Relaxed surfaces of Al2HB3O8 (Pnma)

Miller indices refer to the conventional cell with roughly a = 7.5 Å, b = 10.5 Å, c = 8.9 Å. A slab's termination, or an adsorbate's site, needn't be the most stable one. Unless it was free, the lattice is the bulk crystal's, which may come from another functional.

A (111) slab (24 Al, 36 B, 12 H and 96 O atoms), relaxed in r2SCAN with the first 86 atoms held:
168
Lattice="11.6028 0 0 4.8817 11.9866 0 0 0 30.6269" pbc="T T F"
O 3.72 0.544 11.32
O 3.989 9.466 11.291
H 2.77 0.46 11.475
Al 4.726 2.025 11.58
O 7.989 1.675 11.697
O 10.656 3.241 11.718
O 10.218 8.181 11.992
H 10.276 6.04 12.235
Al 11.428 1.658 12.254
O 4.001 7.317 12.344
O 1.541 1.944 12.44
B 4.139 8.7 12.441
B 7.442 2.675 12.499
O 15.996 11.882 12.512
O 6.06 2.75 12.62
O 3.704 2.724 12.975
B 2.321 2.8 13.096
O 10.252 5.579 13.083
O 8.223 3.531 13.155
B 10.507 8.761 13.155
Al 9.938 3.817 13.341
O 10.644 10.144 13.252
H 15.972 11.421 13.361
O 4.428 9.28 13.604
O 10.71 2.234 13.877
O 1.775 3.799 13.898
Al 5.038 3.45 14.016
H 6.993 5.014 14.12
O 6.043 4.93 14.275
O 10.656 7.995 14.304
O 5.762 0.219 14.373
B 10.883 10.856 14.399
B 2.471 4.768 14.574
Al 9.938 6.319 14.702
O 3.81 4.645 14.8
O 8.223 6.63 14.842
O 13.377 5.861 15.02
B 10.86 1.685 15.145
O 10.016 4.48 15.103
O 6.06 7.504 15.206
B 7.442 7.646 15.204
O 11.149 0.393 15.29
O 5.336 2.344 15.337
Al 4.726 8.772 15.25
Al 5.038 5.952 15.377
B 13.924 7.078 15.423
O 3.704 7.22 15.421
B 5.625 1.052 15.482
O 11.35 10.244 15.524
O 7.989 8.863 15.607
O 13.143 8.093 15.785
O 5.953 10.079 15.827
Al 11.428 8.405 15.925
B 7.292 9.956 16.053
B 10.483 3.868 16.228
O 10.722 2.518 16.254
O 10.71 6.729 16.323
O 15.323 9.794 16.352
H 14.373 9.709 16.507
Al 4.726 11.274 16.611
O 5.775 0.503 16.75
O 7.989 10.924 16.729
O 5.336 5.443 17.023
H 5.394 3.303 17.266
Al 11.428 10.907 17.286
O 10.722 4.58 17.375
B 10.86 5.963 17.472
O 11.114 9.145 17.544
O 13.143 11.193 17.472
B 7.442 11.924 17.531
O 1.178 0.013 17.652
O 15.306 11.974 18.007
B 9.042 0.062 18.128
O 5.37 2.842 18.114
O 3.341 0.794 18.187
B 5.625 6.024 18.186
O 5.762 7.407 18.283
Al 5.057 1.08 18.373
H 11.091 8.684 18.392
O 11.149 6.543 18.635
O 8.496 1.062 18.93
O 10.71 11.483 18.909
Al 11.759 0.713 19.047
H 2.111 2.277 19.152
O 1.162 2.193 19.307
O 5.775 5.257 19.336
O 15.564 10.841 6.925
H 15.565 9.867 7.038
O 6.444 5.007 7.142
O 13.693 6.128 7.493
B 12.492 5.778 7.569
O 11.282 5.496 7.695
O 8.608 5.659 7.809
B 7.258 5.723 7.903
O 3.852 8.242 8.089
B 15.634 11.457 8.112
O 10.811 0.847 8.202
Al 3.56 6.577 8.434
Al 9.937 6.071 8.83
O 6.652 6.626 8.847
O 4.151 5.015 8.872
H 11.882 7.905 9.079
O 10.956 7.643 9.187
B 10.962 1.575 9.345
O 10.673 2.911 9.345
O 15.624 10.714 9.29
B 7.368 7.495 9.573
Al 14.926 8.989 9.582
O 13.171 9.374 9.683
O 8.72 7.364 9.778
B 4.248 4.429 10.077
O 6.706 8.584 10.139
B 12.407 10.342 10.15
O 3.121 7.148 10.159
O 11.004 10.164 10.233
O 4.494 3.116 10.278
O 10.226 5.059 10.258
Al 9.932 8.573 10.309
B 10.515 3.766 10.416
O 11.403 0.978 10.507
B 7.223 9.79 10.51
O 8.642 9.941 10.467
O 12.918 11.554 10.625
Al 9.745 11.289 10.816
O 6.479 10.82 10.901
Al 4.734 11.126 10.899
O 5.972 0.691 10.988
B 7.345 0.647 11.087
B 3.725 6.553 11.229
O 4.069 5.234 11.259
B 5.881 8.174 19.402
O 5.583 9.503 19.406
B 9.122 2.117 19.504
O 10.495 2.08 19.583
Al 11.585 3.466 19.653
Al 5.048 3.601 19.705
O 3.281 3.823 19.71
O 8.436 3.207 19.979
O 5.11 1.758 20.127
O 12.722 4.779 20.072
B 2.541 4.86 20.06
B 10.91 11.014 20.201
Al 11.458 6.117 20.292
O 10.35 4.591 20.38
O 3.091 6.047 20.442
O 11.287 9.725 20.381
O 5.253 11.632 20.392
B 8.934 4.425 20.458
O 6.242 7.539 20.551
B 5.425 10.306 20.605
O 8.166 5.401 20.937
O 12.753 7.308 20.994
Al 6.383 5.754 21.09
B 14.166 7.15 21.085
B 5.531 1.179 21.29
O 5.734 4.006 21.343
O 10.411 7.165 21.349
O 10.742 11.829 21.295
H 9.463 6.966 21.418
Al 11.565 8.548 21.599
O 3.35 7.986 21.729
O 5.429 9.7 21.818
Al 5.13 7.977 21.969
O 5.642 1.895 22.445
B 5.658 3.277 22.524
O 5.697 6.445 22.595
H 5.6 4.883 23.564
O 5.625 3.907 23.707

A (101) slab (16 Al, 24 B, 8 H and 64 O atoms), relaxed in r2SCAN with the first 42 atoms held:
112
Lattice="10.5294 0 0 0 11.6028 0 0 0 25.2991" pbc="T T F"
H 2.632 6.209 10.577
O 7.897 5.135 11.457
O 5.338 5.828 11.461
O 10.456 5.828 11.461
O 2.632 6.233 11.542
O 7.897 10.531 11.802
Al 6.473 0.156 11.92
Al 9.321 0.156 11.92
B 7.897 9.192 12.06
O 6.724 8.496 12.19
O 9.071 8.496 12.19
O 7.897 1.162 12.399
B 5.462 9.042 12.417
B 10.332 9.042 12.417
O 5.338 10.425 12.488
O 10.456 10.425 12.488
H 7.897 2.111 12.576
Al 1.208 6.546 12.611
Al 4.057 6.546 12.611
O 0.868 8.262 12.585
O 4.397 8.262 12.585
O 6.133 3.341 12.715
O 9.661 3.341 12.715
Al 6.473 5.057 12.688
Al 9.321 5.057 12.688
H 2.632 9.492 12.723
O 0.074 1.178 12.812
O 5.191 1.178 12.812
B 0.197 2.56 12.882
B 5.067 2.56 12.882
O 2.632 10.441 12.9
O 1.459 3.107 13.109
O 3.806 3.107 13.109
B 2.632 2.41 13.239
Al 1.208 11.447 13.379
Al 4.057 11.447 13.379
O 2.632 1.072 13.497
O 7.897 5.37 13.757
O 0.074 5.775 13.838
O 5.191 5.775 13.838
O 2.632 6.468 13.842
H 7.897 5.394 14.722
O 2.665 6.275 7.052
O 0.298 8.256 7.394
O 5.14 8.143 7.591
B 0.326 9.521 7.826
O 9.736 10.306 7.849
H 7.908 1.881 7.905
Al 1.392 7.031 7.919
B 5.106 9.437 7.935
O 6.226 10.225 7.942
O 7.921 0.926 8.048
Al 3.932 6.968 7.971
O 5.088 1.491 8.339
O 1.521 10.137 8.294
O 3.911 10.099 8.325
Al 6.298 0.23 8.414
Al 9.561 0.271 8.404
O 0.243 1.527 8.387
B 2.702 9.459 8.467
O 2.683 8.122 8.763
H 3.22 4.083 9.148
O 4.384 5.905 9.289
O 0.838 6.169 9.312
O 2.463 3.536 9.403
O 6.711 5.665 9.493
O 9.068 5.719 9.494
B 0.449 1.33 9.697
B 4.896 1.372 9.663
B 2.647 2.369 10.013
B 7.898 5.516 10.149
B 5.465 5.805 10.068
B 10.318 5.904 10.066
O 9.882 0.535 10.244
O 5.956 0.558 10.236
O 1.535 1.646 10.442
O 3.866 1.823 10.41
O 9.13 9.78 14.889
O 6.8 9.957 14.857
O 0.691 11.045 15.063
O 4.617 11.068 15.055
B 5.054 5.699 15.233
B 0.2 5.798 15.231
B 2.633 6.087 15.15
B 7.912 9.234 15.286
B 10.161 10.231 15.637
B 5.713 10.273 15.602
O 1.446 5.937 15.807
O 3.804 5.884 15.805
O 7.728 8.066 15.896
O 6.103 5.434 15.987
O 9.649 5.698 16.01
H 8.484 7.519 16.151
O 7.948 3.481 16.536
B 7.967 2.143 16.832
O 5.508 10.076 16.912
Al 4.297 11.332 16.895
Al 1.034 11.373 16.885
O 6.785 1.466 17.005
O 9.175 1.504 16.974
O 10.353 10.111 16.96
Al 9.197 4.635 17.328
O 2.656 10.676 17.251
O 0.961 1.378 17.357
B 10.371 2.166 17.364
Al 6.656 4.571 17.38
H 2.643 9.722 17.394
O 4.471 1.297 17.45
B 5.591 2.081 17.474
O 10.405 3.46 17.708
O 5.563 3.347 17.905
O 7.93 5.328 18.248

A (112) slab (24 Al, 36 B, 12 H and 96 O atoms), relaxed in r2SCAN with the first 88 atoms held:
168
Lattice="12.9425 0 0 4.1897 15.0976 0 0 0 27.8396" pbc="T T F"
Al 13.661 5.688 11.445
O 14.461 12.802 11.378
B 3.054 9.819 11.478
O 3.7 10.983 11.451
O 1.995 2.649 11.607
O 9.033 2.919 11.614
B 11.726 11.951 11.578
B 7.7 2.515 11.654
O 14.305 7.447 11.656
O 2.469 5.423 11.815
Al 5.53 8.265 11.844
O 10.566 11.27 11.846
O 4.657 1.582 11.908
O 3.707 8.662 11.884
H 2.905 4.572 11.951
Al 5.659 13.982 11.982
Al 2.907 1.315 12.276
H 5.661 10.724 12.307
O 10.943 4.026 12.412
O 4.859 6.634 12.374
Al 3.036 7.032 12.414
O 6.097 9.874 12.444
O 3.909 13.715 12.351
O 7.204 7.85 12.603
O 12.475 12.377 12.644
B 13.808 12.782 12.604
B 9.783 3.346 12.68
O 6.571 12.647 12.651
O 4.866 4.313 12.807
B 5.512 5.477 12.78
Al 7.847 9.608 12.813
O 7.047 2.495 12.88
O 12.75 5.475 12.922
O 1.732 0.257 13.218
Al 5.225 2.658 13.245
O 6.845 5.567 13.177
B 7.595 6.713 13.245
H 16.415 13.854 13.201
B 11.662 4.812 13.311
B 7.658 12.489 13.403
O 8.11 11.215 13.725
O 14.455 13.123 13.717
O 3.551 2.07 13.878
O 8.378 13.589 13.865
O 9.392 3.096 13.962
O 8.754 6.674 13.975
O 2.678 7.139 14.123
O 9.022 9.048 14.115
B 9.474 7.774 14.437
B 1.28 0.353 14.529
Al 7.718 2.507 14.595
O 11.211 4.908 14.621
H 13.66 6.408 14.639
B 9.537 13.55 14.595
O 10.287 14.696 14.663
O 4.383 14.788 14.917
O 8.077 0.852 15.032
O 5.895 2.671 14.959
Al 9.285 10.655 15.027
B 11.62 14.786 15.059
B 3.16 1.82 15.16
B 3.324 7.481 15.235
O 10.561 7.615 15.189
O 4.657 7.885 15.195
O 9.929 12.413 15.237
O 2 1.139 15.427
O 11.035 10.389 15.396
Al 14.096 13.231 15.425
O 13.223 6.548 15.489
H 11.471 9.538 15.532
O 12.273 13.628 15.466
Al 10.035 3.85 15.564
H 10.037 0.593 15.889
O 8.285 3.584 15.932
Al 11.473 6.281 15.857
O 6.566 8.992 15.994
O 13.425 11.601 15.955
Al 11.602 11.998 15.996
O 14.663 14.84 16.025
O 3.909 2.246 16.226
O 10.947 2.516 16.232
B 5.242 2.65 16.185
O 15.77 12.816 16.184
B 5.407 8.312 16.261
O 13.432 9.28 16.389
B 14.078 10.443 16.362
Al 16.413 14.575 16.394
O 2.671 7.461 16.462
O 15.933 11.664 7.062
H 15.046 11.314 7.259
B 3.501 12.306 8.132
O 4.764 12.847 8.072
H 10.689 6.795 8.498
O 13.455 11.054 8.473
O 9.361 1.393 8.73
O 11.245 7.563 8.692
O 6.597 14.123 8.866
O 13.604 14.12 8.92
B 9.981 0.234 9.039
B 5.463 13.408 9.109
Al 12.118 10.472 9.336
O 15.696 12.398 9.302
O 4.22 0.461 9.432
Al 13.851 12.516 9.488
O 11.347 0.268 9.568
O 9.881 4.474 9.552
Al 9.156 2.813 9.706
B 12.064 7.379 9.732
O 10.507 10.055 9.763
B 7.292 14.912 9.772
B 11.881 1.424 10.041
O 12.813 8.563 10.121
H 4.606 0.942 10.214
O 11.091 2.496 10.267
O 12.224 11.994 10.323
O 13.221 1.568 10.379
O 7.368 2.465 10.365
Al 11.396 4.244 10.362
O 12.268 6.186 10.354
O 5.022 13.199 10.402
O 13.218 4.002 10.665
B 0.874 2.717 10.891
B 9.904 10.378 10.943
B 13.936 8.56 10.97
Al 16.274 12.676 10.985
O 14.659 9.702 11.076
O 6.789 15.026 11.068
O 8.745 9.826 11.345
O 8.388 10.437 16.494
O 10.343 5.237 16.772
O 15.416 10.56 16.764
B 12.068 2.448 16.948
Al 13.801 7.587 16.855
B 7.228 9.884 16.897
B 16.139 11.703 16.869
O 12.667 1.164 17.174
O 12.11 7.064 17.438
Al 1.546 0.921 17.477
O 5.575 2.7 17.475
O 12.664 3.597 17.461
O 4.908 8.269 17.517
O 4.864 14.076 17.486
O 1.852 2.669 17.572
H 8.336 4.223 17.626
O 4.319 11.7 17.719
B 1.061 3.741 17.798
Al 3.786 2.352 18.134
B 9.84 5.351 18.067
O 6.625 10.208 18.077
B 5.069 12.884 18.108
O 3.061 0.691 18.287
O 1.596 4.897 18.272
O 8.723 4.704 18.408
Al 3.282 7.747 18.351
O 14.379 7.865 18.538
Al 5.014 9.791 18.504
B 11.669 6.855 18.731
B 2.962 4.931 18.801
O 3.529 6.142 18.919
O 10.535 6.14 18.974
O 3.581 3.772 19.11
O 5.888 12.7 19.148
H 6.443 13.468 19.341
O 3.677 9.209 19.367
B 13.632 7.957 19.708
O 12.369 7.415 19.768
H 15.029 8.949 20.581
O 14.142 8.599 20.778

A (112) slab (40 Al, 60 B, 20 H and 160 O atoms), relaxed in r2SCAN with the first 88 atoms held:
280
Lattice="12.9425 0 0 4.1897 15.0976 0 0 0 35.0022" pbc="T T F"
O 8.077 0.852 15.032
O 5.895 2.671 14.959
Al 9.285 10.655 15.027
B 11.62 14.786 15.059
B 3.16 1.82 15.16
B 3.324 7.481 15.235
O 10.561 7.615 15.189
O 4.657 7.885 15.195
O 9.929 12.413 15.237
O 2 1.139 15.427
O 11.035 10.389 15.396
Al 14.096 13.231 15.425
O 13.223 6.548 15.489
H 11.471 9.538 15.532
O 12.273 13.628 15.466
Al 10.035 3.85 15.564
H 10.037 0.593 15.889
O 8.285 3.584 15.932
Al 11.473 6.281 15.857
O 6.566 8.992 15.994
O 13.425 11.601 15.955
Al 11.602 11.998 15.996
O 14.663 14.84 16.025
O 3.909 2.246 16.226
O 10.947 2.516 16.232
B 5.242 2.65 16.185
O 15.77 12.816 16.184
B 5.407 8.312 16.261
O 13.432 9.28 16.389
B 14.078 10.443 16.362
Al 16.413 14.575 16.394
O 2.671 7.461 16.462
O 8.373 10.441 16.504
H 7.849 3.723 16.782
O 10.298 5.223 16.8
Al 13.791 7.625 16.826
O 15.411 10.533 16.758
B 16.161 11.679 16.826
B 7.286 9.778 16.892
B 12.035 2.357 16.984
O 12.486 1.083 17.306
O 5.888 2.992 17.298
O 12.754 3.458 17.446
O 12.117 7.036 17.459
O 5.016 8.062 17.543
O 4.378 11.64 17.556
O 11.244 12.106 17.704
O 4.646 14.014 17.696
B 5.098 12.74 18.018
B 9.846 5.32 18.11
B 0.971 3.419 18.176
O 1.721 4.565 18.244
Al 3.342 7.473 18.176
O 6.834 9.875 18.202
H 9.283 11.375 18.22
O 8.759 4.656 18.498
O 14.461 7.637 18.54
Al 0.719 0.523 18.608
B 3.054 4.654 18.641
O 3.7 5.818 18.613
B 11.726 6.786 18.741
O 1.362 2.281 18.818
B 11.89 12.447 18.817
O 6.185 12.582 18.77
O 13.223 12.852 18.777
O 2.469 0.258 18.977
Al 5.53 3.1 19.007
O 3.707 3.497 19.047
O 10.566 6.105 19.009
Al 5.659 8.816 19.145
O 8.847 11.514 19.07
H 7.095 14.505 19.114
Al 7.097 11.247 19.439
O 4.859 1.469 19.537
H 5.661 5.559 19.47
O 3.909 8.55 19.513
Al 3.036 1.867 19.577
O 6.097 4.708 19.606
O 15.132 13.959 19.575
O 7.204 2.685 19.765
O 12.475 7.212 19.807
O 6.571 7.482 19.814
B 13.808 7.617 19.767
B 13.973 13.278 19.842
B 5.512 0.312 19.943
Al 7.847 4.443 19.976
O 11.237 12.427 20.043
O 9.056 14.246 19.97
O 15.845 11.454 7.177
H 14.942 11.142 7.374
B 3.432 12.089 8.239
O 4.717 12.585 8.178
O 13.347 10.946 8.524
O 6.581 13.83 8.933
H 10.409 6.462 8.955
O 10.963 7.269 8.989
O 9.126 1.263 9.061
O 13.456 13.979 9.131
B 5.424 13.156 9.199
B 9.786 0.108 9.304
O 4.258 0.107 9.394
Al 12.094 10.259 9.443
O 15.632 12.239 9.404
Al 13.774 12.347 9.611
O 9.897 4.529 9.691
O 11.155 0.157 9.833
Al 9.233 2.854 9.771
B 11.974 7.15 9.842
B 7.305 14.629 9.798
O 10.47 9.891 9.865
O 11.16 2.512 9.964
H 4.673 0.623 10.117
B 11.792 1.318 10.116
O 12.774 8.338 10.104
O 7.489 3.006 10.427
Al 11.457 4.211 10.372
O 12.3 5.955 10.432
O 4.973 13.033 10.498
O 13.091 1.361 10.613
O 12.27 11.64 10.564
O 13.243 3.798 10.73
B 13.956 8.331 10.887
B 0.856 2.502 10.97
O 14.642 9.489 11.029
B 9.88 10.193 11.049
Al 16.212 12.551 11.097
O 6.831 14.842 11.089
O 8.656 9.739 11.383
O 14.402 12.646 11.429
Al 13.731 5.387 11.474
O 14.361 7.182 11.487
O 2.033 2.461 11.568
B 2.982 9.705 11.58
B 7.77 2.691 11.662
O 3.546 10.878 11.695
O 9.256 2.571 11.758
O 2.535 5.204 11.848
B 11.745 11.638 11.818
O 4.723 1.409 11.888
H 3.011 4.371 11.999
O 3.666 8.542 12.021
Al 5.592 13.918 12.035
O 10.577 10.96 12.051
Al 3.039 1.165 12.254
O 11.029 4.009 12.406
Al 3.014 6.836 12.428
O 3.84 13.668 12.405
O 4.836 6.559 12.558
H 5.643 10.805 12.645
B 9.91 3.214 12.748
Al 5.316 8.284 12.731
B 13.777 12.696 12.652
O 7.097 2.529 12.845
O 4.905 4.222 12.794
B 5.541 5.366 12.849
O 5.992 9.903 12.761
O 12.448 12.253 12.821
O 6.455 12.584 12.824
O 7.055 7.858 12.879
Al 7.817 9.628 12.872
O 12.902 5.348 13.026
Al 5.21 2.5 13.144
O 1.752 0.203 13.239
O 6.873 5.509 13.239
H 16.313 13.834 13.23
B 7.584 6.668 13.331
B 11.764 4.776 13.376
B 7.603 12.483 13.486
O 14.445 13.128 13.731
O 8.094 11.208 13.773
O 3.527 2.084 13.889
O 8.811 6.652 13.925
O 8.343 13.582 13.906
O 9.449 3.116 13.998
O 2.679 7.111 14.13
O 9.004 9.033 14.147
B 9.482 7.773 14.427
B 1.292 0.341 14.531
Al 7.685 2.497 14.599
O 11.232 4.903 14.627
B 9.526 13.554 14.603
H 13.664 6.347 14.654
O 10.283 14.695 14.672
O 4.377 14.798 14.929
O 12.756 0.3 20.074
O 6.849 0.402 20.331
H 3.469 8.751 20.348
B 7.606 1.543 20.4
O 5.9 10.195 20.375
Al 9.448 12.6 20.404
B 15.84 14.757 20.472
B 7.65 7.325 20.575
O 8.128 6.065 20.855
O 14.453 7.986 20.872
O 7.683 11.982 21.004
O 8.789 1.516 21.096
O 8.321 8.446 21.077
O 13.605 13.014 21.114
O 9.038 3.89 21.229
O 2.688 1.97 21.272
B 9.529 2.615 21.516
B 5.368 10.322 21.626
B 9.549 8.429 21.672
H 0.82 1.263 21.772
O 10.259 9.588 21.763
O 15.38 14.895 21.763
Al 11.922 12.598 21.859
O 4.231 9.75 21.977
Al 9.315 5.47 22.131
O 10.077 7.24 22.123
O 10.678 2.513 22.179
O 4.685 2.845 22.181
O 11.14 5.195 22.241
B 11.592 9.732 22.153
O 12.227 10.875 22.208
O 10.035 12.569 22.158
B 3.356 2.402 22.35
Al 11.816 6.813 22.271
B 7.222 11.884 22.254
H 11.49 4.292 22.357
O 12.296 8.539 22.444
O 13.293 1.43 22.597
Al 14.118 8.261 22.575
O 6.103 11.088 22.596
Al 14.093 13.933 22.748
Al 11.54 1.179 22.967
O 6.555 4.138 22.951
O 13.466 6.556 22.981
H 14.121 10.727 23.003
O 12.409 13.689 23.114
B 5.387 3.46 23.184
O 14.597 9.893 23.155
O 7.877 12.527 23.244
O 13.586 4.219 23.307
B 9.362 12.406 23.34
B 14.15 5.392 23.422
O 15.099 12.636 23.434
O 2.771 7.916 23.516
Al 3.402 9.711 23.528
O 2.73 2.452 23.573
O 8.477 5.359 23.619
O 10.302 0.256 23.913
Al 0.92 2.547 23.906
B 7.253 4.904 23.953
O 2.49 5.608 23.973
B 16.276 12.595 24.033
B 3.176 6.767 24.115
O 3.889 11.3 24.272
O 4.863 3.457 24.438
O 4.042 13.736 24.39
O 12.159 2.065 24.504
O 4.833 9.143 24.57
Al 5.676 10.887 24.63
O 9.643 12.091 24.575
O 4.358 6.76 24.898
B 5.34 13.779 24.886
H 12.459 14.475 24.885
O 5.973 12.586 25.038
O 6.662 5.206 25.137
B 9.827 0.469 25.204
B 5.158 7.947 25.16
Al 7.899 12.244 25.231
O 5.977 14.941 25.169
O 7.235 10.569 25.311
Al 3.358 2.751 25.391
O 1.501 2.859 25.598
Al 5.039 4.838 25.56
O 12.875 14.991 25.608
B 7.346 14.99 25.698
B 11.708 1.942 25.803
O 3.676 1.119 25.871
O 8.006 13.835 25.941
O 6.169 7.829 26.013
H 6.723 8.636 26.048
O 10.551 1.267 26.069
O 3.785 4.152 26.478
O 12.416 2.512 26.825
B 13.7 3.008 26.763
H 2.191 3.956 27.628
O 1.288 3.643 27.825
